Relaxed point defects in NbTaNa2Te4 (P-6m2)

Each is one defect in a periodic cell, named by the atoms that it adds and removes. Nearby atoms may have rearranged, and its site needn't be the most stable one. Unless it was free, the lattice is the bulk crystal's, which may come from another functional.

One Ta vacancy (Na14Nb7Ta6Te28, charge -1), loosely relaxed in r2SCAN+rVV10:
55
Lattice="7.5788 6.5634 0 -1.8947 9.8451 0 0 0 16.0374" pbc="T T T"
Nb -0.002 0.003 -0.002
Nb 1.904 3.289 -0.001
Nb 5.696 9.825 -0.002
Te 0.025 2.177 1.775
Te 1.897 5.462 1.787
Te 5.681 5.495 1.778
Te -0.024 8.736 1.773
Te 3.769 8.746 1.759
Te 1.904 12.045 1.762
Te 5.69 12.018 1.755
Na -0.065 6.505 4.049
Na 5.718 9.755 3.95
Na 1.798 9.857 3.973
Na 3.848 13.197 3.97
Na 1.981 3.259 4.073
Na 3.766 6.648 4.068
Na -1.888 9.846 4.182
Te 3.809 10.922 5.96
Te -0.015 4.25 6.28
Te 3.909 4.45 6.326
Te 1.766 7.721 6.296
Te 5.627 7.709 6.28
Te 0.078 10.977 6.311
Te 5.673 14.128 6.279
Ta 2.017 3.312 8.02
Ta -0.075 6.413 8.017
Ta 3.712 6.715 8.017
Ta 5.394 9.978 8.02
Ta 2.185 10.061 8.014
Ta 3.821 12.769 8.016
Te 3.913 4.451 9.709
Te 1.766 7.725 9.737
Te 0.083 10.97 9.724
Te -0.015 4.253 9.754
Te 5.628 7.702 9.753
Te 5.672 14.128 9.753
Te 3.806 10.922 10.075
Na -1.887 9.843 11.857
Na 1.983 3.259 11.955
Na -0.066 6.508 11.983
Na 3.764 6.648 11.966
Na 5.719 9.754 12.082
Na 1.799 9.853 12.064
Na 3.847 13.196 12.065
Te 1.896 5.46 14.246
Te 0.026 2.177 14.258
Te 5.68 5.497 14.255
Te -0.025 8.736 14.262
Te 3.772 8.746 14.276
Te 1.903 12.046 14.271
Te 5.691 12.017 14.278
Nb 0.012 6.553 16.036
Nb 3.78 6.56 16.036
Nb 1.873 9.849 16.035
Nb 3.801 13.152 16.035

One Ta vacancy (Na14Nb7Ta6Te28, charge -3), loosely relaxed in r2SCAN+rVV10:
55
Lattice="7.5788 6.5634 0 -1.8947 9.8451 0 0 0 16.0374" pbc="T T T"
Nb 1.904 3.289 -0.001
Te 0.02 2.177 1.781
Te 1.903 5.465 1.791
Te 5.688 5.491 1.787
Te -0.019 8.74 1.778
Te 3.775 8.745 1.765
Te 1.905 12.043 1.769
Te 5.691 12.022 1.758
Na 5.691 9.767 4.031
Na 1.988 3.254 4.135
Na -0.094 6.509 4.102
Na 3.784 6.644 4.138
Na 1.805 9.858 4.052
Na 3.853 13.175 4.054
Na 0.007 0.015 4.255
Te 3.781 10.917 6.064
Te -0.006 4.269 6.246
Te 3.898 4.446 6.299
Te 1.769 7.666 6.262
Te 5.641 7.715 6.3
Te 0.077 10.977 6.335
Te 5.681 14.174 6.301
Ta 1.982 3.393 8.017
Ta -0.013 6.394 8.017
Ta 3.652 6.674 8.017
Ta 2.121 9.87 8.017
Ta 5.474 10.019 8.017
Ta 3.836 12.862 8.017
Te 3.898 4.447 9.735
Te 5.641 7.715 9.734
Te 0.077 10.976 9.7
Te 5.682 14.174 9.733
Te -0.006 4.269 9.788
Te 1.769 7.666 9.772
Te 3.781 10.917 9.97
Na 0.007 0.014 11.779
Na 1.987 3.253 11.898
Na -0.095 6.509 11.932
Na 3.783 6.644 11.897
Na 5.691 9.768 12.004
Na 1.805 9.859 11.982
Na 3.853 13.176 11.979
Te 1.904 5.464 14.243
Te 5.687 5.491 14.246
Te 0.02 2.177 14.253
Te -0.019 8.74 14.255
Te 3.775 8.745 14.269
Te 1.905 12.045 14.265
Te 5.691 12.022 14.276
Nb 0.015 6.556 16.035
Nb 3.791 6.559 16.036
Nb 7.577 6.564 16.035
Nb 1.877 9.849 16.035
Nb 5.694 9.825 16.036
Nb 3.802 13.154 16.036

One Ta vacancy (Na14Nb7Ta6Te28, charge -2, atomic moments summing to 0.6 μB), loosely relaxed in r2SCAN+rVV10:
55
Lattice="7.5788 6.5634 0 -1.8947 9.8451 0 0 0 16.0374" pbc="T T T"
Nb 3.784 6.56 -0.002
Nb 7.574 6.564 -0.002
Nb 3.801 13.151 -0.001
Te 0.023 2.175 1.776
Te 1.897 5.463 1.789
Te 5.682 5.493 1.783
Te -0.027 8.737 1.776
Te 3.771 8.748 1.76
Te 1.904 12.044 1.766
Te 5.69 12.021 1.76
Na 5.712 9.757 3.984
Na 1.801 9.854 4.002
Na 3.852 13.196 4.01
Na 1.982 3.257 4.103
Na -0.074 6.505 4.09
Na 3.772 6.649 4.098
Na 0.006 0.008 4.212
Te 3.797 10.92 5.989
Te -0.012 4.252 6.273
Te 3.906 4.45 6.315
Te 1.771 7.704 6.282
Te 5.632 7.705 6.287
Te 0.083 10.971 6.315
Te 5.677 14.16 6.296
Ta 2.012 3.335 8.017
Ta -0.036 6.404 8.017
Ta 3.684 6.702 8.018
Ta 2.171 9.984 8.017
Ta 5.391 9.985 8.017
Ta 3.838 12.802 8.016
Te 3.906 4.449 9.719
Te 5.633 7.706 9.748
Te 0.082 10.971 9.718
Te 5.677 14.159 9.738
Te -0.012 4.252 9.76
Te 1.771 7.704 9.752
Te 3.797 10.921 10.044
Na 0.006 0.007 11.824
Na 1.981 3.257 11.929
Na -0.074 6.505 11.945
Na 3.772 6.648 11.936
Na 5.713 9.759 12.05
Na 1.801 9.855 12.031
Na 3.853 13.195 12.024
Te 1.897 5.463 14.245
Te 0.023 2.175 14.258
Te 5.682 5.492 14.252
Te -0.027 8.737 14.257
Te 3.772 8.748 14.274
Te 1.904 12.045 14.268
Te 5.69 12.021 14.274
Nb 1.905 3.289 16.036
Nb 0.01 6.554 16.036
Nb 1.87 9.847 16.035
Nb 5.696 9.828 16.035

One Nb vacancy (Na14Nb6Ta7Te28, charge +1), loosely relaxed in r2SCAN+rVV10:
55
Lattice="7.5788 6.5634 0 -1.8947 9.8451 0 0 0 16.0374" pbc="T T T"
Te 5.642 5.439 1.744
Te 3.889 8.723 1.749
Te 1.826 11.972 1.745
Te 0.002 2.266 1.78
Te 1.895 5.469 1.845
Te 0.039 8.723 1.76
Te 5.674 12.122 1.773
Na 5.683 16.405 3.926
Na 1.86 3.26 4.043
Na 3.845 6.534 4.029
Na 0.005 6.621 4.035
Na 1.898 9.78 4
Na 5.724 9.879 4.024
Na 3.736 13.156 4.005
Te 0 4.387 6.276
Te 3.785 4.365 6.275
Te 1.911 7.653 6.273
Te 5.702 7.661 6.26
Te 0.002 10.918 6.256
Te 3.786 10.937 6.261
Te 5.676 14.226 6.257
Ta 1.886 3.251 8.016
Ta -0.009 6.577 8.015
Ta 3.813 6.556 8.016
Ta -1.893 9.838 8.016
Ta 1.893 9.84 8.017
Ta 5.68 9.842 8.016
Ta 3.792 13.119 8.015
Te 0.001 4.387 9.755
Te 3.786 4.364 9.755
Te 1.91 7.651 9.758
Te 5.703 7.661 9.772
Te 0.001 10.919 9.777
Te 3.787 10.937 9.77
Te 5.676 14.226 9.773
Na 1.86 3.261 11.991
Na 3.843 6.533 12
Na 0.004 6.624 11.997
Na 1.896 9.78 12.031
Na 5.725 9.881 12.009
Na 3.735 13.156 12.028
Na 5.683 16.403 12.099
Te 1.895 5.471 14.188
Te 0.002 2.262 14.253
Te 5.64 5.439 14.286
Te 0.037 8.723 14.274
Te 3.888 8.722 14.28
Te 1.825 11.972 14.286
Te 5.675 12.124 14.259
Nb 1.869 3.383 16.034
Nb 0.09 6.529 16.035
Nb 3.704 6.49 16.034
Nb 1.96 9.742 16.034
Nb 5.734 9.969 16.033
Nb 3.693 13.108 16.035

One Nb vacancy (Na14Nb6Ta7Te28, charge -1), loosely relaxed in r2SCAN+rVV10:
55
Lattice="7.5788 6.5634 0 -1.8947 9.8451 0 0 0 16.0374" pbc="T T T"
Te 5.669 5.446 1.722
Te 1.795 11.965 1.711
Te -0.006 2.25 1.762
Te 1.911 5.504 1.831
Te 0.047 8.715 1.759
Te 3.882 8.732 1.797
Te 5.672 12.097 1.778
Na -1.888 9.839 3.895
Na 1.859 3.267 3.998
Na 3.856 6.528 4.005
Na 0.012 6.615 4.01
Na 1.889 9.796 3.978
Na 5.745 9.88 4.007
Na 3.717 13.15 3.958
Te 0 10.922 6.247
Te 5.674 14.224 6.247
Te 0.005 4.387 6.27
Te 3.787 4.365 6.264
Te 1.913 7.656 6.263
Te 5.705 7.659 6.253
Te 3.789 10.94 6.253
Ta 1.891 3.257 8.015
Ta -0.006 6.58 8.015
Ta 3.809 6.558 8.015
Ta -1.889 9.835 8.017
Ta 1.893 9.844 8.016
Ta 5.679 9.841 8.016
Ta 3.79 13.121 8.016
Te 0.005 4.387 9.761
Te 3.787 4.365 9.767
Te 1.913 7.656 9.768
Te 5.704 7.659 9.778
Te 0.001 10.924 9.785
Te 3.789 10.941 9.779
Te 5.676 14.222 9.783
Na 1.857 3.268 12.036
Na 3.854 6.527 12.026
Na 0.011 6.615 12.021
Na 5.746 9.881 12.024
Na -1.888 9.838 12.13
Na 1.89 9.794 12.055
Na 3.717 13.151 12.074
Te 1.911 5.504 14.201
Te 3.884 8.731 14.234
Te -0.007 2.248 14.271
Te 5.668 5.447 14.308
Te 0.046 8.715 14.273
Te 1.796 11.965 14.319
Te 5.672 12.096 14.253
Nb 1.803 3.424 16.034
Nb 0.065 6.493 16.034
Nb 3.738 6.561 16.035
Nb 1.995 9.691 16.034
Nb 5.656 9.946 16.035
Nb 3.722 13.087 16.034

One Nb vacancy (Na14Nb6Ta7Te28, charge -3, atomic moments summing to 1.6 μB), relaxed in r2SCAN+rVV10:
55
Lattice="7.5788 6.5634 0 -1.8947 9.8451 0 0 0 16.0374" pbc="T T T"
Te 0.014 2.214 1.749
Te 5.651 5.471 1.731
Te 0.02 8.741 1.746
Te 1.832 11.968 1.728
Te 3.893 8.7 1.752
Te 5.691 12.12 1.773
Te 1.878 5.486 1.917
Na 7.577 6.563 3.822
Na 1.914 9.763 3.89
Na 5.761 9.885 3.911
Na 3.717 13.16 3.893
Na 1.847 3.242 3.952
Na 3.852 6.535 3.961
Na -0.004 6.637 3.976
Te 5.699 7.663 6.25
Te 0 10.919 6.242
Te 3.784 10.936 6.242
Te 5.667 14.224 6.248
Te -0.001 4.382 6.265
Te 3.78 4.364 6.259
Te 1.906 7.659 6.262
Ta 1.885 3.254 8.016
Ta -0.011 6.574 8.015
Ta 3.802 6.558 8.015
Ta -1.894 9.839 8.016
Ta 1.892 9.845 8.016
Ta 5.675 9.847 8.015
Ta 3.779 13.115 8.015
Te -0.002 4.383 9.767
Te 3.78 4.364 9.772
Te 1.905 7.659 9.769
Te 5.699 7.663 9.78
Te 0 10.919 9.789
Te 3.784 10.935 9.787
Te 5.668 14.224 9.783
Na 1.846 3.242 12.079
Na 3.851 6.536 12.069
Na -0.004 6.636 12.06
Na 1.914 9.764 12.141
Na 5.76 9.886 12.121
Na 3.716 13.16 12.137
Na 7.575 6.565 12.208
Te 1.88 5.484 14.116
Te 0.014 2.214 14.283
Te 5.65 5.471 14.3
Te 0.019 8.742 14.286
Te 3.894 8.701 14.28
Te 1.832 11.968 14.304
Te 5.69 12.12 14.26
Nb 1.896 3.487 16.035
Nb 3.621 6.447 16.035
Nb 0.141 6.504 16.034
Nb 1.99 9.735 16.034
Nb 5.714 9.977 16.035
Nb 3.714 13.096 16.035

One Nb vacancy (Na14Nb6Ta7Te28, charge -2, atomic moments summing to 0.8 μB), loosely relaxed in r2SCAN+rVV10:
55
Lattice="7.5788 6.5634 0 -1.8947 9.8451 0 0 0 16.0374" pbc="T T T"
Te 0.001 2.218 1.74
Te 5.652 5.455 1.725
Te 0.028 8.729 1.748
Te 1.82 11.964 1.732
Te 3.9 8.717 1.755
Te 5.674 12.131 1.77
Te 1.889 5.485 1.915
Na 7.577 6.561 3.845
Na 1.908 9.761 3.928
Na 5.762 9.891 3.944
Na 3.71 13.16 3.928
Na 1.839 3.241 3.977
Na 3.857 6.535 3.985
Na -0.003 6.635 4.003
Te 5.702 7.663 6.25
Te 0.004 10.921 6.244
Te 3.791 10.938 6.243
Te 5.668 14.224 6.249
Te 0.004 4.386 6.265
Te 3.778 4.365 6.26
Te 1.911 7.655 6.264
Ta 1.888 3.254 8.016
Ta -0.01 6.577 8.016
Ta 3.809 6.557 8.016
Ta -1.89 9.84 8.015
Ta 1.896 9.844 8.014
Ta 5.681 9.846 8.015
Ta 3.779 13.118 8.015
Te 0.004 4.385 9.765
Te 3.78 4.365 9.772
Te 1.911 7.656 9.768
Te 5.702 7.663 9.781
Te 0.005 10.92 9.787
Te 3.79 10.939 9.785
Te 5.668 14.224 9.781
Na 3.859 6.536 12.047
Na -0.003 6.635 12.027
Na 1.838 3.24 12.052
Na 1.908 9.764 12.105
Na 5.761 9.891 12.086
Na 3.713 13.159 12.106
Na 7.578 6.563 12.186
Te 1.889 5.484 14.116
Te 0.002 2.221 14.292
Te 5.653 5.456 14.306
Te 0.028 8.729 14.284
Te 3.9 8.718 14.277
Te 1.819 11.965 14.301
Te 5.676 12.13 14.262
Nb 1.872 3.477 16.036
Nb 0.147 6.478 16.035
Nb 3.636 6.47 16.034
Nb 1.984 9.732 16.035
Nb 5.719 9.983 16.035
Nb 3.693 13.09 16.034

One Te vacancy (Na14Nb7Ta7Te27, charge -2), loosely relaxed in r2SCAN+rVV10:
55
Lattice="7.5788 6.5634 0 -1.8947 9.8451 0 0 0 16.0374" pbc="T T T"
Nb 1.608 3.311 0.033
Nb 0.002 6.584 0.028
Nb 3.827 6.564 0.026
Nb 1.83 9.826 0.036
Nb 3.797 13.139 0.049
Nb 5.992 9.805 0.057
Te 1.866 5.492 1.819
Te 5.725 5.515 1.798
Te -0.04 8.798 1.814
Te 3.898 8.774 1.769
Te 5.733 11.999 1.822
Te 1.762 12.06 1.768
Na -0.011 0.155 3.865
Na 1.755 3.244 3.869
Na 5.808 9.779 3.887
Na 1.942 9.851 3.935
Na 3.766 13.117 3.925
Na -0.01 6.616 3.992
Na 3.792 6.568 3.969
Te 0.002 4.369 6.232
Te 3.776 4.366 6.231
Te 1.897 7.666 6.247
Te 5.697 7.66 6.239
Te -0.004 10.938 6.229
Te 3.803 10.935 6.228
Te 5.668 14.234 6.23
Ta 1.887 3.269 8.001
Ta -0.015 6.558 7.994
Ta 3.79 6.553 7.996
Ta -1.891 9.843 8.006
Ta 5.694 9.844 8.001
Ta 1.894 9.854 7.999
Ta 3.782 13.119 7.992
Te 0.005 4.376 9.766
Te 3.792 4.375 9.764
Te 1.892 7.66 9.759
Te 5.681 7.653 9.764
Te 0.008 10.934 9.773
Te 3.79 10.939 9.763
Te 5.674 14.201 9.761
Na 5.68 9.844 12.048
Na 5.688 16.353 12.019
Na 1.907 3.292 12.054
Na -0.02 6.546 12.075
Na 3.803 6.595 12.114
Na 1.915 9.862 12.127
Na 3.774 13.096 12.109
Te 0.009 2.125 14.159
Te 5.714 5.445 14.296
Te 1.901 5.461 14.301
Te -0.006 8.729 14.26
Te 5.689 11.99 14.318
Te 3.861 8.815 14.369
Te 1.818 12.075 14.375
Nb 0.016 0.064 16.014

One Te vacancy (Na14Nb7Ta7Te27, charge -1, atomic moments summing to 0.8 μB), relaxed in r2SCAN+rVV10:
55
Lattice="7.5788 6.5634 0 -1.8947 9.8451 0 0 0 16.0374" pbc="T T T"
Nb 1.711 3.259 0.034
Nb -0.012 6.578 0.024
Nb 3.799 6.56 0.028
Nb 1.898 9.85 0.035
Nb 5.844 9.864 0.009
Nb 3.791 13.127 0.041
Te 1.847 5.464 1.801
Te 5.721 5.509 1.788
Te -0.004 8.803 1.794
Te 3.897 8.761 1.782
Te 1.792 12.039 1.791
Te 5.723 12.007 1.818
Na 0.004 0.105 3.883
Na 1.79 3.262 3.909
Na 5.768 9.818 3.927
Na 3.776 13.13 3.949
Na 3.777 6.55 3.973
Na -0.008 6.621 3.994
Na 1.944 9.84 3.967
Te 0 4.375 6.244
Te 3.781 4.366 6.237
Te 1.898 7.661 6.249
Te 5.694 7.662 6.238
Te -0.006 10.941 6.236
Te 3.802 10.944 6.242
Te 5.676 14.235 6.239
Ta 0 0 8.007
Ta 1.889 3.274 8.004
Ta -0.009 6.564 8
Ta 3.795 6.555 7.996
Ta 5.684 9.839 8.006
Ta 1.891 9.851 7.998
Ta 3.785 13.13 8.001
Te 0.001 4.379 9.764
Te 3.787 4.378 9.765
Te 1.901 7.662 9.757
Te 5.682 7.653 9.767
Te 0.006 10.938 9.771
Te 3.788 10.944 9.759
Te 5.681 14.217 9.766
Na 5.681 9.842 12.04
Na 5.686 16.384 12.043
Na 1.891 3.282 12.055
Na 0.012 6.56 12.057
Na 3.783 6.576 12.091
Na 1.923 9.862 12.091
Na 3.768 13.109 12.071
Te -0.011 2.151 14.235
Te 1.888 5.443 14.312
Te 5.683 5.445 14.283
Te 0.031 8.738 14.259
Te 3.837 8.778 14.319
Te 5.676 12.025 14.289
Te 1.847 12.061 14.341
Nb -1.867 9.863 15.999

One interstitial Ta atom (Na14Nb7Ta8Te28, charge +1), loosely relaxed in r2SCAN+rVV10:
57
Lattice="7.5788 6.5634 0 -1.8947 9.8451 0 0 0 16.0374" pbc="T T T"
Nb 1.963 3.757 -0.001
Nb 7.157 6.414 -0.001
Nb 0.062 6.565 -0.001
Nb 3.833 6.583 -0.002
Nb 2.287 9.603 -0.001
Nb 5.687 9.857 0
Ta 0.02 10.953 0
Nb 3.829 13.165 -0.001
Te 0.039 2.235 1.745
Te -0.034 8.758 1.747
Te 1.941 12.014 1.74
Te 5.727 12.052 1.769
Te 5.551 5.376 1.913
Te 1.916 5.675 1.911
Te 3.979 8.694 1.912
Na -0.001 0.011 4.039
Na 1.934 3.309 4.038
Na 1.908 9.828 4.033
Na -0.022 6.613 4.102
Na 5.759 9.887 4.105
Na 3.812 13.076 4.095
Na 3.813 6.577 4.18
Te 0.035 4.397 6.269
Te 3.812 4.375 6.273
Te 1.91 7.682 6.275
Te 5.726 7.675 6.274
Te 0.023 10.95 6.251
Te 3.814 10.939 6.266
Te 5.694 14.236 6.267
Ta 1.915 3.276 8.018
Ta 0.01 6.583 8.017
Ta 3.814 6.572 8.017
Ta -1.859 9.855 8.019
Ta 1.905 9.865 8.017
Ta 5.715 9.861 8.018
Ta 3.808 13.123 8.018
Te 0.036 4.398 9.766
Te 3.812 4.375 9.763
Te 1.91 7.681 9.76
Te 5.725 7.675 9.762
Te 0.024 10.95 9.785
Te 3.813 10.939 9.769
Te 5.694 14.236 9.769
Na -0.02 6.615 11.934
Na 3.813 6.578 11.857
Na 5.76 9.889 11.93
Na 3.81 13.076 11.939
Na -0.002 0.013 11.996
Na 1.93 3.312 11.998
Na 1.911 9.828 12.002
Te 5.552 5.375 14.123
Te 1.916 5.674 14.125
Te 3.981 8.695 14.124
Te 0.038 2.235 14.29
Te -0.034 8.759 14.287
Te 1.941 12.013 14.295
Te 5.726 12.051 14.267

One interstitial Ta atom (Na14Nb7Ta8Te28, charge +3, atomic moments summing to 1.3 μB), loosely relaxed in r2SCAN+rVV10:
57
Lattice="7.5788 6.5634 0 -1.8947 9.8451 0 0 0 16.0374" pbc="T T T"
Nb 1.888 3.258 0.044
Nb -1.857 9.864 0.046
Nb 1.85 9.858 0.059
Te 5.672 5.477 1.748
Te -0.173 2.284 1.766
Te 1.903 5.477 1.753
Te -0.013 8.543 1.788
Te 3.785 8.742 1.753
Te 5.682 12.039 1.765
Te 2.07 12.144 1.771
Ta 0.003 10.938 2.799
Na 3.792 6.555 4.037
Na -0.034 6.554 4.129
Na 5.701 9.879 4.12
Na 3.81 13.092 4.127
Na 1.89 3.754 4.212
Na 7.16 6.329 4.213
Na 2.31 9.606 4.216
Te 0.003 10.932 5.964
Te -0.033 4.391 6.305
Te 3.836 4.396 6.291
Te 1.895 7.6 6.293
Te 5.636 7.693 6.294
Te 3.825 10.966 6.308
Te 5.688 14.182 6.299
Ta 1.896 3.218 7.943
Ta -1.854 9.869 7.94
Ta 1.845 9.863 7.943
Ta 3.792 6.549 8.044
Ta -0.006 6.564 8.045
Ta 5.689 9.847 8.047
Ta 3.789 13.127 8.046
Te 0.001 10.931 9.696
Te 3.75 4.348 9.76
Te 0.037 4.355 9.765
Te 5.727 7.638 9.758
Te 1.899 7.698 9.759
Te 3.754 10.925 9.766
Te 5.686 14.263 9.766
Na 1.886 3.243 11.99
Na 0.022 6.571 11.954
Na 3.794 6.564 11.963
Na 5.676 9.824 11.956
Na -1.863 9.863 11.989
Na 1.877 9.866 11.991
Na 3.764 13.147 11.961
Te 5.684 12.04 14.194
Te 0 2.193 14.288
Te 1.912 5.435 14.261
Te 5.707 5.514 14.264
Te 0 8.755 14.284
Te 3.745 8.762 14.275
Te 1.883 12.033 14.295
Nb -0.008 6.497 15.999
Nb 3.785 6.57 16.022
Nb 5.63 9.902 16.007
Nb 3.862 13.166 15.998

One interstitial Ta atom (Na14Nb7Ta8Te28, charge -1), relaxed in r2SCAN+rVV10:
57
Lattice="7.5788 6.5634 0 -1.8947 9.8451 0 0 0 16.0374" pbc="T T T"
Nb 1.858 3.665 0.032
Nb 0.077 6.41 0.036
Nb 3.499 6.36 0.035
Nb 6.073 7.432 0.034
Nb 2.195 9.569 0.034
Nb 5.732 10.179 0.034
Ta -0.318 10.755 0.033
Nb 3.718 12.913 0.035
Te 1.762 11.885 1.749
Te 0.028 2.354 1.849
Te 5.579 5.297 1.771
Te 4.069 8.599 1.817
Te 0.089 8.659 1.798
Te 5.656 12.147 1.919
Te 1.818 5.529 2.053
Na 5.675 16.371 3.883
Na 1.966 9.725 3.971
Na 3.684 13.083 4.038
Na 1.921 3.242 4.097
Na 3.864 6.502 4.082
Na -0.038 6.621 4.133
Na 5.715 9.89 4.085
Te 3.788 4.343 6.315
Te 0.006 4.361 6.31
Te 1.914 7.637 6.305
Te 5.717 7.631 6.29
Te 0 10.887 6.273
Te 3.784 10.908 6.293
Te 5.665 14.207 6.292
Ta 5.682 9.815 8.05
Ta 1.888 3.217 8.052
Ta 3.816 6.544 8.052
Ta -0.008 6.558 8.053
Ta -1.882 9.816 8.052
Ta 1.886 9.822 8.051
Ta 3.788 13.089 8.054
Te 3.785 4.344 9.791
Te 0.005 4.36 9.793
Te 1.916 7.639 9.8
Te 5.718 7.637 9.813
Te 0.001 10.887 9.831
Te 3.784 10.905 9.812
Te 5.665 14.208 9.812
Na 1.924 3.243 12.01
Na 3.862 6.509 12.02
Na -0.039 6.62 11.968
Na 5.713 9.887 12.016
Na 1.961 9.732 12.128
Na 3.695 13.089 12.058
Na 5.666 16.377 12.258
Te 1.817 5.534 14.054
Te 5.657 12.15 14.189
Te 0.026 2.357 14.253
Te 5.574 5.297 14.33
Te 4.07 8.599 14.288
Te 0.089 8.658 14.307
Te 1.764 11.883 14.355

One interstitial Ta atom (Na14Nb7Ta8Te28, charge -3), loosely relaxed in r2SCAN+rVV10:
57
Lattice="7.5788 6.5634 0 -1.8947 9.8451 0 0 0 16.0374" pbc="T T T"
Nb 0.141 0.52 -0.001
Nb 1.557 3.116 -0.001
Nb -0.326 6.381 -0.001
Nb 4.278 6.581 -0.001
Nb 5.964 9.631 -0.001
Ta 1.286 10.652 -0.001
Nb 3.677 13.164 -0.001
Te 1.91 5.587 1.68
Te 5.932 5.45 1.826
Te -0.091 8.783 1.758
Te 3.89 8.777 1.797
Te 5.481 11.891 1.787
Te 1.838 12.32 2.029
Te -0.014 2.316 2.149
Na -0.041 6.541 3.877
Na 3.864 6.572 3.878
Na 1.88 9.886 3.886
Na 1.875 3.499 4.136
Na -1.85 9.872 4.1
Na 5.565 9.9 4.14
Na 3.843 13.206 4.085
Te 1.905 7.701 6.149
Te -0.034 4.461 6.289
Te 3.798 4.485 6.267
Te 5.673 7.689 6.26
Te 0.02 11.004 6.27
Te 3.728 11.003 6.285
Te 5.732 14.259 6.275
Ta 0.018 0.046 8.018
Ta 1.91 3.371 8.018
Ta 0.12 6.686 8.018
Ta 3.714 6.681 8.018
Ta 1.867 9.786 8.017
Ta 5.619 9.864 8.018
Ta 3.784 13.214 8.017
Te -0.034 4.461 9.746
Te 3.727 11.003 9.75
Te 3.799 4.485 9.769
Te 5.674 7.69 9.775
Te 0.021 11.003 9.765
Te 5.732 14.259 9.76
Te 1.906 7.702 9.886
Na 1.876 3.497 11.898
Na -1.849 9.872 11.935
Na 5.565 9.901 11.895
Na 3.843 13.204 11.952
Na 1.882 9.883 12.15
Na -0.04 6.541 12.159
Na 3.866 6.572 12.156
Te -0.014 2.316 13.887
Te 1.838 12.319 14.007
Te 5.932 5.449 14.21
Te 3.893 8.774 14.237
Te 5.482 11.89 14.249
Te -0.091 8.783 14.278
Te 1.91 5.585 14.355
Nb 1.916 7.957 16.036

One interstitial Ta atom (Na14Nb7Ta8Te28, charge +2, atomic moments summing to 0.7 μB), loosely relaxed in r2SCAN+rVV10:
57
Lattice="7.5788 6.5634 0 -1.8947 9.8451 0 0 0 16.0374" pbc="T T T"
Nb 1.889 3.26 0.041
Nb -1.847 9.865 0.021
Nb 1.845 9.858 0.03
Te 1.903 5.487 1.746
Te 5.679 5.48 1.736
Te 3.784 8.75 1.742
Te -0.155 2.276 1.779
Te -0.01 8.573 1.769
Te 5.682 12.044 1.758
Te 2.054 12.134 1.781
Ta 0.004 10.928 2.845
Na 3.797 6.552 4.022
Na -0.035 6.578 4.109
Na 5.705 9.88 4.111
Na 3.796 13.091 4.12
Na 1.885 3.76 4.21
Na 7.166 6.313 4.214
Na 2.307 9.586 4.222
Te 0.005 10.945 5.989
Te -0.04 4.394 6.307
Te 3.837 4.403 6.294
Te 1.896 7.585 6.292
Te 5.639 7.689 6.291
Te 3.819 10.962 6.31
Te 5.688 14.177 6.304
Ta 1.894 3.233 7.948
Ta 1.847 9.843 7.948
Ta -1.858 9.861 7.949
Ta -0.001 6.562 8.05
Ta 5.681 9.842 8.05
Ta 3.793 6.556 8.052
Ta 3.786 13.128 8.051
Te 0.003 10.934 9.695
Te 0.029 4.357 9.77
Te 3.752 4.351 9.769
Te 5.725 7.641 9.767
Te 1.9 7.689 9.771
Te 3.751 10.923 9.77
Te 5.687 14.256 9.773
Na 1.884 3.251 11.988
Na 0.02 6.566 11.963
Na 3.796 6.562 11.976
Na 5.675 9.828 11.962
Na -1.863 9.863 11.992
Na 1.877 9.863 11.994
Na 3.765 13.145 11.97
Te 5.681 12.038 14.198
Te 0.008 2.195 14.278
Te 1.912 5.437 14.258
Te 5.706 5.51 14.26
Te 0.001 8.75 14.265
Te 3.757 8.767 14.27
Te 1.877 12.036 14.283
Nb -0.005 6.509 15.994
Nb 3.785 6.573 16.015
Nb 5.65 9.896 16.004
Nb 3.845 13.158 15.994

One interstitial Nb atom (Na14Nb8Ta7Te28, charge +1), relaxed in r2SCAN+rVV10:
57
Lattice="7.5788 6.5634 0 -1.8947 9.8451 0 0 0 16.0374" pbc="T T T"
Nb 1.965 3.756 0
Nb 7.158 6.417 0
Nb 3.836 6.585 -0.001
Nb 2.287 9.606 -0.001
Nb 5.681 9.862 -0.002
Nb 0.021 10.954 -0.001
Nb 3.843 13.173 0
Te 0.033 2.241 1.744
Te -0.033 8.749 1.746
Te 1.952 12.023 1.741
Te 5.729 12.052 1.773
Te 5.555 5.378 1.915
Te 1.918 5.672 1.911
Te 3.975 8.698 1.912
Na 0 0.012 4.038
Na 1.939 3.303 4.037
Na 1.903 9.825 4.027
Na -0.021 6.611 4.104
Na 5.76 9.882 4.107
Na 3.812 13.073 4.096
Na 3.813 6.576 4.181
Te 0.034 4.394 6.268
Te 3.811 4.373 6.273
Te 1.908 7.681 6.275
Te 5.723 7.672 6.274
Te 0.021 10.947 6.251
Te 3.81 10.938 6.267
Te 5.694 14.236 6.267
Ta 1.913 3.274 8.017
Ta 0.009 6.58 8.017
Ta 3.81 6.57 8.018
Ta -1.861 9.854 8.019
Ta 1.903 9.864 8.018
Ta 5.712 9.859 8.017
Ta 3.808 13.123 8.018
Te 0.033 4.396 9.765
Te 3.809 4.373 9.762
Te 1.908 7.681 9.76
Te 5.723 7.674 9.761
Te 0.023 10.948 9.785
Te 3.811 10.938 9.768
Te 5.694 14.235 9.769
Na -0.02 6.615 11.934
Na 3.812 6.579 11.855
Na 5.758 9.889 11.928
Na 3.803 13.078 11.935
Na -0.001 0.015 11.998
Na 1.927 3.31 12
Na 1.906 9.837 12.006
Te 5.555 5.376 14.122
Te 1.92 5.671 14.126
Te 3.976 8.698 14.124
Te 0.032 2.24 14.289
Te -0.033 8.751 14.286
Te 1.954 12.021 14.296
Te 5.726 12.054 14.263
Nb 0.063 6.554 16.035
